Relaxed crystal structures

MgAlTi6N8 (Fm-3m), relaxed in r2SCAN:
{"group": "Fm-3m", "cell": {"a": 8.435}, "sites": [["Mg", "4a", 0, 0, 0], ["Al", "4b", 0.5, 0.5, 0.5], ["Ti", "24d", 0, 0.25, 0.25], ["N", "8c", 0.25, 0.25, 0.25], ["N", "24e", 0.2574, 0, 0]]}

MgAlTi6N8 (Fm-3m), relaxed in PBEsol:
{"group": "Fm-3m", "cell": {"a": 8.392}, "sites": [["Mg", "4a", 0, 0, 0], ["Al", "4b", 0.5, 0.5, 0.5], ["Ti", "24d", 0, 0.25, 0.25], ["N", "8c", 0.25, 0.25, 0.25], ["N", "24e", 0.2571, 0, 0]]}

MgScTi6N8 (Fm-3m), relaxed in r2SCAN:
{"group": "Fm-3m", "cell": {"a": 8.528}, "sites": [["Mg", "4a", 0, 0, 0], ["Sc", "4b", 0.5, 0.5, 0.5], ["Ti", "24d", 0, 0.25, 0.25], ["N", "8c", 0.25, 0.25, 0.25], ["N", "24e", 0.2482, 0, 0]]}

MgTi2TaN4 (P4/mmm), relaxed in r2SCAN:
{"group": "P4/mmm", "cell": {"a": 4.272, "c": 4.303}, "sites": [["Mg", "1a", 0, 0, 0], ["Ta", "1c", 0.5, 0.5, 0], ["Ti", "2e", 0, 0.5, 0.5], ["N", "1d", 0.5, 0.5, 0.5], ["N", "1b", 0, 0, 0.5], ["N", "2f", 0, 0.5, 0]]}

Mg2AlTi9N12 (P-3m1), relaxed in r2SCAN:
{"group": "P-3m1", "cell": {"a": 5.972, "c": 7.315}, "sites": [["Al", "1a", 0, 0, 0], ["Mg", "2d", "1/3", "2/3", 0.3292], ["Ti", "3e", 0.5, 0, 0], ["Ti", "6i", 0.1683, 0.3366, 0.6642], ["N", "1b", 0, 0, 0.5], ["N", "2d", "1/3", "2/3", 0.8335], ["N", "3f", 0.5, 0, 0.5], ["N", "6i", 0.1612, 0.3224, 0.1607]]}

Mg2GaTi9N12 (P-3m1), relaxed in r2SCAN:
{"group": "P-3m1", "cell": {"a": 5.991, "c": 7.339}, "sites": [["Ga", "1a", 0, 0, 0], ["Mg", "2d", "1/3", "2/3", 0.3311], ["Ti", "3e", 0.5, 0, 0], ["Ti", "6i", 0.1686, 0.3372, 0.6637], ["N", "1b", 0, 0, 0.5], ["N", "2d", "1/3", "2/3", 0.8336], ["N", "3f", 0.5, 0, 0.5], ["N", "6i", 0.1643, 0.3286, 0.1639]]}

Mg2AlTi9N12 (P2/m), relaxed in r2SCAN:
{"group": "P2/m", "cell": {"a": 5.168, "b": 8.967, "c": 5.171, "beta": 109.49}, "sites": [["Mg", "1b", 0, 0.5, 0], ["Mg", "1d", 0.5, 0, 0], ["Al", "1c", 0, 0, 0.5], ["Ti", "1h", 0.5, 0.5, 0.5], ["Ti", "2i", 0, 0.1667, 0], ["Ti", "2j", 0.5, 0.336, 0], ["Ti", "2k", 0, 0.3371, 0.5], ["Ti", "2l", 0.5, 0.1641, 0.5], ["N", "2m", 0.2395, 0, 0.258], ["N", "2n", 0.7496, 0.5, 0.2472], ["N", "4o", 0.2531, 0.3317, 0.252], ["N", "4o", 0.7567, 0.1635, 0.2593]]}

Mg2AlTi9N12 (R3m), relaxed in r2SCAN:
{"group": "R3m", "cell": {"a": 3.002, "c": 89.078}, "sites": [["Ti", "3a", 0, 0, 0.346], ["Ti", "3a", 0, 0, 0.0405], ["Ti", "3a", 0, 0, 0.7345], ["Ti", "3a", 0, 0, 0.4286], ["Ti", "3a", 0, 0, 0.1228], ["Mg", "3a", 0, 0, 0.8173], ["Ti", "3a", 0, 0, 0.5118], ["Ti", "3a", 0, 0, 0.206], ["Ti", "3a", 0, 0, 0.9002], ["Ti", "3a", 0, 0, 0.594], ["Mg", "3a", 0, 0, 0.2881], ["Al", "3a", 0, 0, 0.9804], ["N", "3a", 0, 0, 0.0009], ["N", "3a", 0, 0, 0.6934], ["N", "3a", 0, 0, 0.3876], ["N", "3a", 0, 0, 0.0815], ["N", "3a", 0, 0, 0.7756], ["N", "3a", 0, 0, 0.4688], ["N", "3a", 0, 0, 0.1657], ["N", "3a", 0, 0, 0.859], ["N", "3a", 0, 0, 0.553], ["N", "3a", 0, 0, 0.2471], ["N", "3a", 0, 0, 0.9406], ["N", "3a", 0, 0, 0.6383]]}
